Relaxed structures from a DFT study of Li on Ge's site in GeSi3 (P-4m2)

They can include metastable forms and reference structures, such as a clean host or a free molecule. Learned potentials proposed many of the starting structures, and made any amorphous part.

A periodic cell (Ge23LiSi72, charge -2, atomic moments summing to 0.5 μB), relaxed in r2SCAN:
96
Lattice="7.7711 0 -10.9852 3.8855 11.6566 -5.4926 7.7711 3.8855 10.9852" pbc="T T T"
Si 9.738 9.722 -13.745
Si 9.716 7.77 -12.403
Si 9.707 11.669 -12.393
Si 13.589 11.66 -12.404
Ge 7.786 7.752 -10.997
Ge 11.657 7.768 -10.989
Ge 7.773 11.653 -10.98
Ge 11.651 11.652 -10.989
Ge 7.758 3.819 -10.944
Si 7.748 1.844 -9.571
Si 7.766 5.802 -9.599
Si 11.649 5.825 -9.584
Si 7.772 9.695 -9.608
Si 11.657 9.715 -9.579
Si 15.544 13.586 -9.595
Si 5.852 9.714 -8.263
Si 9.703 9.718 -8.251
Si 5.845 1.968 -8.229
Si 9.669 1.959 -8.241
Si 5.831 5.826 -8.236
Si 9.703 5.819 -8.243
Si 13.605 9.712 -8.238
Si 5.809 3.889 -6.882
Si 9.725 3.881 -6.885
Si 5.821 7.779 -6.902
Si 9.697 7.778 -6.915
Si 13.598 7.769 -6.897
Si 5.83 11.601 -6.903
Si 9.722 11.654 -6.882
Si 13.616 11.661 -6.892
Ge 3.883 3.896 -5.473
Ge 7.767 3.886 -5.496
Ge 11.655 3.896 -5.478
Ge 3.89 7.802 -5.471
Ge 7.763 7.774 -5.496
Ge 11.635 7.78 -5.52
Ge 7.761 11.651 -5.514
Ge 11.674 11.655 -5.497
Ge 15.561 11.662 -5.491
Si 3.864 1.94 -4.08
Si 7.766 1.944 -4.087
Si 3.875 5.838 -4.088
Si 7.766 5.832 -4.088
Si 11.649 5.861 -4.103
Si 7.774 9.721 -4.086
Si 11.662 9.713 -4.092
Si 15.541 9.716 -4.089
Si 11.655 13.603 -4.09
Si 15.559 13.626 -4.105
Si 3.933 9.715 -4.042
Si 9.715 1.944 -2.751
Si 13.561 5.81 -2.761
Si 13.613 13.602 -2.758
Si 1.932 1.898 -2.727
Si 5.818 1.933 -2.746
Si 1.941 5.815 -2.741
Si 5.821 5.829 -2.745
Si 9.71 5.825 -2.75
Si 5.841 9.689 -2.723
Si 9.717 9.706 -2.749
Si 13.6 9.701 -2.74
Si 1.911 3.86 -1.393
Si 5.805 3.883 -1.402
Si 9.702 3.887 -1.392
Si 13.629 3.909 -1.421
Si 5.851 7.763 -1.378
Si 9.722 7.767 -1.397
Si 13.612 7.75 -1.403
Si 9.71 11.656 -1.406
Si 13.603 11.658 -1.408
Ge 3.863 3.873 -0.003
Ge 7.752 3.884 -0.011
Ge 11.677 3.893 -0.05
Ge 7.789 7.76 0.021
Ge 11.667 7.764 0.001
Ge 7.75 11.652 -0.02
Ge 11.656 11.663 -0.002
Si 3.856 1.932 1.408
Si 7.78 5.82 1.415
Si 11.673 5.816 1.402
Si 7.779 9.722 1.406
Si 11.659 9.718 1.402
Si 11.647 13.603 1.415
Si 5.814 1.939 2.736
Si 5.826 5.82 2.742
Si 9.731 5.825 2.745
Si 9.684 13.64 2.741
Si 9.72 9.73 2.756
Si 5.824 3.882 4.095
Si 9.718 3.888 4.092
Si 9.718 7.777 4.093
Si 9.73 11.69 4.088
Li 11.647 15.513 5.444
Ge 7.772 3.884 5.493
Ge 7.772 7.763 5.495
Si 7.757 5.827 6.911

A periodic cell (Ge11LiSi36, charge -2, atomic moments summing to 0.5 μB), relaxed in r2SCAN:
48
Lattice="-3.8855 -7.7711 -5.4926 3.8855 -7.7711 5.4926 -7.7711 3.8855 5.4926" pbc="T T T"
Si -1.98 -9.725 -2.727
Si -5.861 -5.796 -2.699
Si -1.942 -5.779 -2.688
Si -1.963 -11.687 -1.411
Si -5.853 -7.762 -1.383
Si -1.942 -7.763 -1.403
Si -5.855 -3.861 -1.356
Si -1.929 -3.83 -1.377
Li -0.024 -15.353 -0.031
Ge -0.042 -11.719 0.018
Ge -3.887 -7.751 -0.001
Ge -0.021 -7.745 0.017
Ge -7.821 -3.871 -0.013
Ge -3.885 -3.859 0.017
Ge -0.004 -3.758 0.034
Si -3.902 -9.698 1.391
Si -0.018 -9.734 1.381
Si -7.807 -5.815 1.41
Si -3.902 -5.815 1.41
Si -0.015 -5.763 1.381
Si -7.807 -1.935 1.406
Si -3.893 -1.908 1.405
Si -0.013 -1.798 1.429
Si -0.013 -13.562 1.554
Si -5.823 -9.751 2.746
Si -1.959 -9.713 2.746
Si 1.897 -9.691 2.732
Si 1.889 -5.866 2.749
Si -1.954 -5.817 2.749
Si -5.848 -1.93 2.747
Si -5.859 -5.838 2.754
Si -1.944 -1.937 2.764
Si -5.887 -11.675 4.091
Si -5.87 -7.801 4.088
Si -1.97 -7.77 4.093
Si 1.981 -7.791 4.083
Si -5.853 -3.883 4.089
Si -1.972 -3.882 4.104
Si -5.851 0.024 4.084
Ge 0.014 -7.775 5.429
Ge -3.923 -7.765 5.49
Ge -3.914 -3.889 5.509
Ge -0.015 -3.887 5.498
Ge -3.914 -0.002 5.514
Si -0.004 -5.854 6.872
Si -3.908 -5.838 6.908
Si -3.912 -1.945 6.918
Si -1.925 -5.806 8.223

A periodic cell (Ge23LiSi72, charge -2, atomic moments summing to 0.5 μB), relaxed in r2SCAN:
96
Lattice="7.7711 0 -10.9852 3.8855 11.6566 -5.4926 7.7711 3.8855 10.9852" pbc="T T T"
Si 9.752 9.735 -13.759
Si 9.712 5.821 -13.721
Si 9.724 7.783 -12.408
Si 9.71 11.673 -12.393
Si 13.591 11.664 -12.403
Ge 7.792 7.768 -11
Ge 11.659 7.775 -10.989
Ge 11.653 11.658 -10.987
Ge 7.759 3.834 -10.936
Si 7.771 5.818 -9.599
Si 11.651 5.832 -9.582
Si 7.774 9.706 -9.606
Si 11.658 9.72 -9.577
Si 15.544 13.59 -9.595
Si 7.754 1.877 -9.541
Si 5.853 9.711 -8.26
Si 5.843 1.978 -8.219
Si 9.678 1.972 -8.227
Si 5.835 5.833 -8.235
Si 9.706 5.828 -8.24
Si 9.706 9.726 -8.247
Si 13.606 9.714 -8.235
Si 5.809 3.898 -6.876
Si 9.73 3.894 -6.876
Si 5.821 7.779 -6.897
Si 9.7 7.785 -6.911
Si 13.6 7.771 -6.893
Si 5.848 11.594 -6.896
Si 9.73 11.661 -6.877
Si 13.621 11.664 -6.89
Ge 3.89 0.004 -5.486
Ge 3.882 3.906 -5.466
Ge 7.769 3.893 -5.492
Ge 11.659 3.904 -5.471
Ge 3.891 7.812 -5.466
Ge 7.765 7.777 -5.494
Ge 11.637 7.785 -5.516
Ge 7.774 11.653 -5.504
Ge 11.681 11.659 -5.492
Ge 15.565 11.665 -5.488
Si 3.866 1.948 -4.076
Si 7.768 1.949 -4.086
Si 3.875 5.849 -4.083
Si 7.767 5.837 -4.084
Si 11.653 5.867 -4.096
Si 7.779 9.722 -4.081
Si 11.665 9.717 -4.087
Si 15.543 9.719 -4.085
Si 3.94 9.766 -4.089
Si 11.658 13.608 -4.088
Si 15.562 13.63 -4.101
Si 13.561 5.807 -2.751
Si 13.615 13.606 -2.755
Si 1.933 1.898 -2.719
Si 5.821 1.94 -2.743
Si 9.717 1.947 -2.748
Si 5.822 5.837 -2.741
Si 9.711 5.828 -2.746
Si 5.833 9.701 -2.736
Si 9.721 9.707 -2.744
Si 13.604 9.703 -2.736
Si 1.912 3.863 -1.388
Si 5.805 3.89 -1.399
Si 9.702 3.89 -1.39
Si 13.624 3.897 -1.417
Si 5.849 7.776 -1.383
Si 9.724 7.769 -1.393
Si 13.614 7.751 -1.397
Si 9.712 11.658 -1.404
Si 13.605 11.662 -1.404
Li 15.544 3.959 -0.069
Ge 3.864 3.879 0.001
Ge 7.752 3.888 -0.008
Ge 11.674 3.895 -0.047
Ge 7.788 7.767 0.019
Ge 11.669 7.767 0.005
Ge 7.752 11.655 -0.018
Ge 11.657 11.665 0
Si 3.86 1.939 1.412
Si 7.781 5.826 1.415
Si 11.676 5.82 1.405
Si 7.779 9.726 1.408
Si 11.661 9.721 1.407
Si 11.649 13.604 1.417
Si 5.818 1.943 2.74
Si 5.828 5.824 2.744
Si 9.732 5.83 2.747
Si 9.683 13.635 2.74
Si 9.719 9.73 2.758
Si 5.826 3.887 4.098
Si 9.72 3.892 4.094
Si 9.718 7.78 4.098
Si 9.733 11.689 4.09
Ge 7.775 3.885 5.497
Ge 7.773 7.763 5.501
Si 7.757 5.826 6.918

A periodic cell (Ge11LiSi36, atomic moments summing to 0.5 μB), relaxed in r2SCAN:
48
Lattice="-3.8855 -7.7711 -5.4926 3.8855 -7.7711 5.4926 -7.7711 3.8855 5.4926" pbc="T T T"
Si -1.908 -9.727 -2.678
Si -5.835 -5.816 -2.719
Si -1.912 -5.798 -2.7
Si -1.922 -11.703 -1.387
Si -5.843 -7.758 -1.379
Si -1.914 -7.755 -1.384
Si -5.867 -3.866 -1.374
Si -1.955 -3.837 -1.378
Ge -3.871 -11.658 -0.003
Ge -3.872 -7.751 -0.016
Ge -7.861 -3.869 -0.023
Ge -3.904 -3.869 0.014
Li -0.038 -0.103 -0.007
Si 0.004 -9.773 1.375
Si -3.871 -9.698 1.369
Si -7.797 -5.813 1.393
Si -3.894 -5.823 1.403
Si -0.003 -5.781 1.38
Si -7.786 -1.927 1.39
Si -3.875 -1.922 1.404
Si 0.017 -13.638 1.54
Si 0.008 -1.973 1.601
Si -5.814 -9.705 2.681
Si -1.935 -9.727 2.725
Si -5.849 -5.828 2.734
Si -1.94 -5.819 2.732
Si -5.838 -1.924 2.731
Si -1.967 -1.953 2.804
Si 1.97 -7.773 3.949
Si -5.877 -11.644 3.979
Si -5.834 -7.793 4.06
Si -1.904 -7.779 4.066
Si -5.826 -3.88 4.072
Si -1.95 -3.914 4.12
Si -5.839 0.036 4.064
Ge -3.871 -7.785 5.44
Ge 0.086 -7.782 5.437
Ge -7.756 -7.9 5.491
Ge -7.75 -3.884 5.497
Ge -3.898 -3.895 5.495
Ge -3.91 0.017 5.489
Ge -7.774 0.125 5.479
Si -3.883 -5.861 6.859
Si 0.03 -5.848 6.863
Si -3.891 -1.932 6.865
Si -5.83 -5.856 8.177
Si -1.921 -5.823 8.172
Si -5.84 -1.923 8.184

A periodic cell (Ge11LiSi36, charge +1, net moment 2 μB), relaxed in HSE06:
48
Lattice="-3.8855 -7.7711 -5.4926 3.8855 -7.7711 5.4926 -7.7711 3.8855 5.4926" pbc="T T T"
Si -1.938 -9.702 -2.71
Si -5.844 -5.84 -2.711
Si -1.924 -5.829 -2.718
Si -1.957 -11.675 -1.388
Si -5.844 -7.77 -1.361
Si -1.93 -7.764 -1.374
Si -5.809 -3.88 -1.378
Si -1.956 -3.869 -1.377
Ge -7.784 -7.767 0.023
Ge -3.879 -7.751 0.001
Ge -7.74 -3.888 0.043
Ge -3.882 -3.882 0.031
Si -0.012 -9.764 1.399
Si -3.864 -9.702 1.376
Si -7.785 -5.838 1.422
Si -3.895 -5.83 1.417
Si -0.018 -5.784 1.4
Si -7.774 -1.925 1.409
Si -3.894 -1.943 1.425
Si -0.006 -13.673 1.51
Si -0.013 -1.865 1.506
Si -5.814 -9.68 2.698
Si -1.944 -9.727 2.751
Si -5.843 -5.831 2.76
Si -1.948 -5.817 2.751
Si -5.842 -1.937 2.761
Si -1.965 -1.93 2.782
Si -5.587 -11.656 3.916
Si 1.754 -7.783 3.945
Si -5.825 -7.784 4.091
Si -1.945 -7.775 4.078
Si -5.832 -3.886 4.093
Si -1.945 -3.892 4.106
Si -5.825 0.01 4.099
Ge -7.775 -7.891 5.476
Ge -3.883 -7.779 5.482
Ge -0.019 -7.787 5.508
Ge -7.761 -3.884 5.501
Ge -3.891 -3.889 5.488
Ge -0.007 -3.887 5.498
Ge -7.773 0.12 5.477
Si -3.882 -5.837 6.87
Si 0.022 -5.834 6.88
Si -3.89 -1.953 6.881
Si -5.827 -5.88 8.194
Si -1.929 -5.865 8.194
Si -5.839 -1.906 8.202
Li -3.834 -3.881 10.681

A periodic cell (Ge11LiSi36, net moment 1 μB), relaxed in HSE06:
48
Lattice="-3.8855 -7.7711 -5.4926 3.8855 -7.7711 5.4926 -7.7711 3.8855 5.4926" pbc="T T T"
Si -1.933 -9.726 -2.672
Si -5.884 -5.818 -2.68
Si -1.907 -5.79 -2.658
Si -1.95 -11.717 -1.387
Si -5.852 -7.77 -1.358
Si -1.918 -7.763 -1.366
Si -5.867 -3.863 -1.352
Si -1.954 -3.821 -1.354
Ge -0.008 -11.795 0.001
Ge -3.878 -7.751 0.001
Ge 0.011 -7.772 0.031
Ge -7.846 -3.878 0.02
Ge -3.905 -3.874 0.036
Ge -0.006 -3.746 0.017
Si -0.001 -9.783 1.399
Si -3.872 -9.705 1.374
Si -7.811 -5.832 1.413
Si -3.902 -5.829 1.42
Si -0.006 -5.774 1.4
Si -7.8 -1.923 1.405
Si -3.894 -1.918 1.409
Si -0.007 -13.59 1.632
Si -0.008 -1.88 1.563
Si -5.828 -9.695 2.675
Si -1.946 -9.729 2.744
Si 1.916 -5.859 2.734
Si -1.945 -5.825 2.747
Si -5.851 -1.937 2.745
Si -5.861 -5.838 2.752
Si -1.981 -1.943 2.798
Si -5.747 -11.677 3.901
Si -5.839 -7.802 4.081
Si -1.905 -7.782 4.083
Si 2.086 -7.796 4.054
Si -5.843 -3.889 4.086
Si -1.957 -3.906 4.117
Si -5.85 0.016 4.085
Ge 0.103 -7.801 5.42
Li -7.594 -11.554 5.473
Ge -3.874 -7.788 5.453
Ge -3.907 -3.901 5.497
Ge -0.004 -3.899 5.5
Ge -3.92 0 5.507
Si 0.025 -5.876 6.847
Si -3.909 -5.865 6.866
Si -3.92 -1.95 6.881
Si -1.93 -5.875 8.154
Si -5.843 -5.83 8.21

A periodic cell (Ge11LiSi36, charge -1), relaxed in HSE06:
48
Lattice="-3.8855 -7.7711 -5.4926 3.8855 -7.7711 5.4926 -7.7711 3.8855 5.4926" pbc="T T T"
Si -5.809 -5.864 -2.765
Si -1.905 -9.721 -2.663
Si -1.947 -11.705 -1.394
Si -5.853 -7.758 -1.359
Si -1.907 -7.745 -1.384
Si -5.778 -3.9 -1.405
Si -1.942 -3.837 -1.422
Ge -0.012 -11.83 0.005
Ge -3.881 -11.661 0.019
Ge 0.013 -7.766 0.028
Ge -7.791 -7.749 0.045
Ge -3.865 -7.737 -0.008
Ge -7.74 -3.867 -0.046
Ge -3.855 -3.862 0.012
Ge -0.012 -3.734 -0.005
Si 0.011 -13.852 1.379
Si 0.011 -9.794 1.381
Si -3.859 -9.682 1.37
Si -7.782 -5.784 1.407
Si -3.894 -5.808 1.412
Si -0.017 -5.756 1.385
Si -7.758 -1.935 1.393
Si -3.884 -1.906 1.408
Si -0.016 -1.885 1.642
Si -5.777 -9.694 2.714
Si -1.927 -9.728 2.736
Si 1.909 -9.661 2.747
Si 1.897 -5.837 2.726
Si -9.711 -1.948 2.73
Si -5.845 -5.804 2.766
Si -1.95 -5.826 2.758
Si -1.993 -1.962 2.842
Si -5.831 -1.893 2.763
Si -5.817 -11.548 4.111
Si -5.849 -7.773 4.085
Si -1.969 -7.783 4.097
Si 1.938 -7.72 4.101
Si -5.825 -3.851 4.101
Si -5.823 0.08 4.092
Si -1.97 -3.921 4.151
Li -7.756 3.429 5.254
Ge -0.008 -7.768 5.445
Ge -3.913 -7.752 5.5
Ge -3.906 -3.884 5.545
Si -0.006 -5.852 6.892
Si -3.888 -5.829 6.941
Si -3.89 -1.927 6.926
Si -1.914 -5.731 8.26

A periodic cell (Ge11LiSi36, charge -2, net moment 1 μB), relaxed in HSE06:
48
Lattice="-3.8855 -7.7711 -5.4926 3.8855 -7.7711 5.4926 -7.7711 3.8855 5.4926" pbc="T T T"
Si -1.949 -9.743 -2.717
Si -5.836 -5.805 -2.726
Si -1.935 -5.782 -2.712
Si -1.94 -11.709 -1.416
Si -5.834 -7.768 -1.405
Si -1.919 -7.763 -1.424
Si -5.826 -3.871 -1.371
Si -1.907 -3.833 -1.392
Ge -0.022 -11.757 0.011
Ge -3.864 -7.755 -0.024
Ge -0.001 -7.77 0.004
Ge -7.801 -3.872 -0.041
Ge -3.858 -3.869 0.001
Ge 0.015 -3.784 0.02
Si 0.003 -9.762 1.362
Si -3.875 -9.699 1.367
Si -7.795 -5.811 1.389
Si -3.891 -5.823 1.394
Si 0 -5.787 1.365
Si -7.79 -1.946 1.392
Si -3.876 -1.92 1.393
Si 0.006 -13.643 1.498
Si 0 -1.869 1.474
Si -5.794 -9.748 2.719
Si -1.936 -9.724 2.731
Si 1.912 -9.69 2.725
Si 1.904 -5.879 2.734
Si -5.848 -5.84 2.743
Si -1.94 -5.832 2.737
Si -5.833 -1.926 2.736
Si -1.94 -1.964 2.771
Si -5.867 -11.655 4.069
Si -5.86 -7.806 4.073
Si -1.956 -7.783 4.086
Si 2.014 -7.791 4.086
Si -5.831 -3.883 4.079
Si -1.965 -3.905 4.108
Si -5.827 0.034 4.071
Ge 0.035 -7.792 5.409
Li -7.746 -11.637 5.469
Ge -3.913 -7.776 5.476
Ge -3.901 -3.902 5.517
Ge 0.005 -3.899 5.489
Ge -3.89 -0.002 5.5
Si -3.89 -5.854 6.905
Si 0.015 -5.875 6.853
Si -3.895 -1.944 6.907
Si -1.9 -5.793 8.21

A periodic cell (Ge11LiSi36, charge -3), relaxed in HSE06:
48
Lattice="-3.8855 -7.7711 -5.4926 3.8855 -7.7711 5.4926 -7.7711 3.8855 5.4926" pbc="T T T"
Si -5.793 -5.79 -2.752
Si -1.99 -9.76 -2.738
Si -1.984 -5.76 -2.726
Si -1.93 -7.759 -1.456
Si -1.921 -11.695 -1.404
Si -5.824 -7.767 -1.437
Si -5.84 -3.883 -1.369
Si -1.889 -3.846 -1.381
Ge -0.02 -11.7 0.048
Ge -3.865 -7.759 -0.034
Ge -0.017 -7.769 -0.01
Li -11.627 -3.875 0.038
Ge -7.815 -3.865 -0.03
Ge -3.858 -3.866 -0.005
Ge 0.022 -3.837 0.054
Si 0.011 -13.644 1.401
Si -3.878 -9.696 1.373
Si 0.002 -9.729 1.36
Si -7.809 -5.813 1.392
Si -3.887 -5.823 1.389
Si 0.005 -5.818 1.364
Si -7.81 -1.944 1.411
Si -3.86 -1.923 1.395
Si -0.002 -1.884 1.391
Si -5.798 -9.746 2.733
Si -1.936 -9.722 2.74
Si 1.906 -9.687 2.745
Si -5.849 -5.84 2.736
Si -1.938 -5.837 2.743
Si -5.828 -1.927 2.728
Si 1.907 -5.883 2.753
Si -1.905 -1.98 2.752
Si -5.893 -11.654 4.084
Si -5.869 -7.794 4.083
Si -1.954 -7.784 4.096
Si 2.053 -7.795 4.104
Si -5.833 -3.883 4.077
Si -1.972 -3.9 4.109
Si -5.834 0.024 4.076
Ge 0.052 -7.788 5.412
Ge -3.915 -7.775 5.487
Ge -3.905 -3.904 5.525
Ge 0.005 -3.901 5.492
Ge -3.879 -0.001 5.486
Si -3.897 -5.853 6.919
Si 0.026 -5.874 6.866
Si -3.896 -1.938 6.91
Si -1.899 -5.793 8.221

A periodic cell (Ge11LiSi36, charge -1, net moment 2 μB), relaxed in HSE06:
48
Lattice="-3.8855 -7.7711 -5.4926 3.8855 -7.7711 5.4926 -7.7711 3.8855 5.4926" pbc="T T T"
Si -1.944 -9.736 -2.697
Si -5.832 -5.809 -2.711
Si -1.932 -5.785 -2.691
Si -1.919 -11.693 -1.389
Si -5.838 -7.767 -1.394
Si -1.917 -7.761 -1.398
Si -5.883 -3.874 -1.37
Si -1.945 -3.849 -1.365
Ge 0.012 -11.738 0.02
Ge -3.872 -7.755 -0.013
Ge 0.009 -7.769 0.013
Ge -7.879 -3.874 -0.01
Ge -3.911 -3.871 0.02
Ge -0.005 -3.799 0.03
Li -11.609 -3.861 0.055
Si 0.007 -9.752 1.381
Si -3.873 -9.706 1.37
Si -7.812 -5.824 1.396
Si -3.893 -5.827 1.406
Si 0.001 -5.797 1.385
Si -7.805 -1.932 1.395
Si -3.874 -1.926 1.408
Si 0.011 -13.597 1.525
Si 0.001 -1.915 1.505
Si -5.823 -9.709 2.681
Si -1.938 -9.729 2.736
Si -5.854 -5.834 2.735
Si -1.937 -5.828 2.744
Si -5.844 -1.928 2.728
Si -1.945 -1.961 2.784
Si -5.879 -11.662 3.958
Si 2.045 -7.788 3.995
Si -5.836 -7.795 4.063
Si -1.898 -7.786 4.072
Si -5.837 -3.883 4.069
Si -1.954 -3.902 4.109
Si -5.856 0.02 4.072
Ge -3.869 -7.787 5.448
Ge 0.107 -7.787 5.441
Ge -3.905 -3.903 5.491
Ge 0.01 -3.9 5.49
Ge -3.908 0.011 5.477
Si -3.894 -5.864 6.86
Si 0.034 -5.856 6.867
Si -3.899 -1.935 6.858
Si -5.831 -5.851 8.204
Si -1.927 -5.845 8.173
Si -5.834 -1.945 8.211

A periodic cell (Ge11LiSi36, charge +1, net moment 2 μB), relaxed in DD-RSH-CAM:
48
Lattice="-3.8855 -7.7711 -5.4926 3.8855 -7.7711 5.4926 -7.7711 3.8855 5.4926" pbc="T T T"
Si -1.944 -9.702 -2.712
Si -5.843 -5.839 -2.713
Si -1.928 -5.828 -2.721
Si -1.957 -11.675 -1.393
Si -5.844 -7.77 -1.368
Si -1.928 -7.763 -1.382
Si -5.812 -3.88 -1.381
Si -1.955 -3.868 -1.383
Ge -7.784 -7.768 0.023
Ge -3.878 -7.751 -0.001
Ge -7.744 -3.887 0.045
Ge -3.881 -3.882 0.03
Si -0.011 -9.766 1.403
Si -3.866 -9.701 1.383
Si -7.788 -5.839 1.429
Si -3.895 -5.831 1.423
Si -0.015 -5.782 1.403
Si -7.776 -1.923 1.415
Si -3.894 -1.943 1.43
Si -0.008 -13.678 1.507
Si -0.015 -1.86 1.501
Si -5.817 -9.681 2.701
Si -1.946 -5.817 2.749
Si -1.943 -9.728 2.751
Si -5.843 -5.831 2.76
Si -5.842 -1.937 2.76
Si -1.963 -1.93 2.779
Si -5.594 -11.656 3.916
Si 1.771 -7.784 3.949
Si -5.828 -7.783 4.087
Si -1.942 -7.775 4.073
Si -5.832 -3.886 4.087
Si -1.945 -3.892 4.1
Si -5.825 0.009 4.095
Ge -7.777 -7.893 5.478
Ge -3.882 -7.779 5.48
Ge -0.012 -7.787 5.506
Ge -7.761 -3.885 5.503
Ge -3.891 -3.889 5.488
Ge -0.007 -3.886 5.499
Ge -7.773 0.122 5.477
Si -3.883 -5.838 6.876
Si 0.021 -5.834 6.886
Si -3.892 -1.954 6.888
Si -5.826 -5.878 8.195
Si -1.931 -5.864 8.196
Si -5.839 -1.908 8.204
Li -3.828 -3.881 10.687

A periodic cell (Ge11LiSi36, net moment 1 μB), relaxed in DD-RSH-CAM:
48
Lattice="-3.8855 -7.7711 -5.4926 3.8855 -7.7711 5.4926 -7.7711 3.8855 5.4926" pbc="T T T"
Si -1.937 -9.726 -2.672
Si -5.884 -5.817 -2.679
Si -1.91 -5.787 -2.66
Si -1.948 -11.716 -1.391
Si -5.852 -7.77 -1.363
Si -1.914 -7.761 -1.374
Si -5.872 -3.862 -1.352
Si -1.952 -3.822 -1.356
Ge -0.007 -11.8 0.003
Ge 0.013 -7.772 0.032
Ge -3.876 -7.749 -0.003
Ge -7.856 -3.878 0.018
Ge -3.906 -3.874 0.036
Ge -0.004 -3.741 0.02
Si 0 -9.785 1.403
Si -3.873 -9.702 1.378
Si -7.814 -5.831 1.419
Si -3.902 -5.83 1.426
Si -0.005 -5.772 1.404
Si -7.802 -1.922 1.409
Si -3.894 -1.918 1.414
Si -0.009 -13.597 1.634
Si -0.01 -1.87 1.563
Si -5.828 -9.697 2.675
Si -1.945 -9.73 2.744
Si 1.917 -5.858 2.736
Si -1.944 -5.825 2.747
Si -5.852 -1.936 2.743
Si -5.862 -5.839 2.751
Si -1.979 -1.944 2.797
Si -5.763 -11.677 3.901
Si 2.096 -7.798 4.05
Si -5.839 -7.803 4.076
Si -1.899 -7.783 4.078
Si -5.843 -3.889 4.08
Si -1.957 -3.906 4.113
Si -5.851 0.016 4.08
Ge -3.871 -7.789 5.449
Ge 0.112 -7.803 5.418
Li -7.596 -11.554 5.477
Ge -3.907 -3.902 5.498
Ge -0.003 -3.899 5.502
Ge -3.92 0.001 5.507
Si -3.907 -5.868 6.871
Si 0.025 -5.878 6.851
Si -3.921 -1.95 6.887
Si -1.929 -5.873 8.155
Si -5.841 -5.833 8.21

A periodic cell (Ge11LiSi36, charge -1), relaxed in DD-RSH-CAM:
48
Lattice="-3.8855 -7.7711 -5.4926 3.8855 -7.7711 5.4926 -7.7711 3.8855 5.4926" pbc="T T T"
Si -5.804 -5.864 -2.77
Si -1.906 -9.721 -2.663
Si -1.946 -11.704 -1.398
Si -5.853 -7.757 -1.365
Si -1.905 -7.742 -1.393
Si -5.779 -3.901 -1.411
Si -1.941 -3.837 -1.427
Ge -0.012 -11.832 0.007
Ge -3.881 -11.661 0.02
Ge 0.013 -7.767 0.028
Ge -7.79 -7.749 0.046
Ge -3.863 -7.736 -0.01
Ge -7.742 -3.865 -0.047
Ge -3.854 -3.861 0.012
Ge -0.012 -3.735 -0.005
Si 0.011 -13.861 1.371
Si 0.013 -9.795 1.385
Si -3.859 -9.68 1.375
Si -7.784 -5.782 1.412
Si -3.895 -5.807 1.417
Si -0.016 -5.757 1.389
Si -7.761 -1.933 1.398
Si -3.883 -1.905 1.412
Si -0.017 -1.889 1.644
Si -5.777 -9.693 2.716
Si -1.925 -9.729 2.736
Si 1.909 -9.659 2.75
Si 1.896 -5.838 2.728
Si -9.718 -1.945 2.724
Si -5.846 -5.802 2.766
Si -1.949 -5.827 2.757
Si -1.993 -1.963 2.842
Si -5.831 -1.891 2.761
Si -5.825 -11.546 4.112
Si -5.851 -7.77 4.081
Si -1.967 -7.784 4.093
Si 1.948 -7.719 4.103
Si -1.97 -3.923 4.146
Si -5.825 -3.85 4.096
Si -5.823 0.081 4.088
Li -7.755 3.424 5.259
Ge -0.003 -7.767 5.445
Ge -3.914 -7.751 5.499
Ge -3.907 -3.885 5.547
Si -0.006 -5.852 6.9
Si -3.889 -5.83 6.948
Si -3.891 -1.928 6.933
Si -1.915 -5.729 8.264

A periodic cell (Ge11LiSi36, charge -2, net moment 1 μB), relaxed in DD-RSH-CAM:
48
Lattice="-3.8855 -7.7711 -5.4926 3.8855 -7.7711 5.4926 -7.7711 3.8855 5.4926" pbc="T T T"
Si -1.952 -9.742 -2.718
Si -5.835 -5.804 -2.727
Si -1.937 -5.78 -2.713
Si -1.94 -11.709 -1.422
Si -5.833 -7.768 -1.41
Si -1.917 -7.761 -1.431
Si -5.829 -3.872 -1.374
Si -1.907 -3.832 -1.396
Ge -0.024 -11.759 0.011
Ge -3.862 -7.755 -0.025
Ge 0 -7.77 0.004
Ge -7.806 -3.871 -0.041
Ge -3.858 -3.87 0.001
Si 0.004 -9.763 1.366
Si -3.877 -9.698 1.374
Si -7.797 -5.81 1.394
Si -3.891 -5.823 1.4
Si 0.001 -5.787 1.369
Si -7.792 -1.944 1.397
Si -3.875 -1.919 1.397
Si 0.005 -13.647 1.498
Si 0 -1.866 1.473
Si -5.796 -9.749 2.722
Si -1.935 -9.724 2.731
Si 1.912 -9.69 2.726
Si 1.904 -5.882 2.737
Si -5.85 -5.84 2.742
Si -1.939 -5.832 2.736
Si -5.834 -1.926 2.734
Si -1.939 -1.963 2.769
Si -5.875 -11.656 4.068
Si -5.862 -7.806 4.068
Si -1.953 -7.783 4.081
Si 2.026 -7.793 4.087
Si -5.83 -3.883 4.073
Si -1.966 -3.904 4.103
Si -5.827 0.033 4.066
Ge 0.042 -7.792 5.406
Li -7.743 -11.636 5.474
Ge -3.912 -7.776 5.474
Ge -3.901 -3.903 5.518
Ge 0.004 -3.898 5.49
Ge -3.89 -0.003 5.5
Ge -7.754 0.103 5.513
Si -3.891 -5.856 6.911
Si 0.015 -5.876 6.857
Si -3.896 -1.945 6.913
Si -1.9 -5.793 8.21
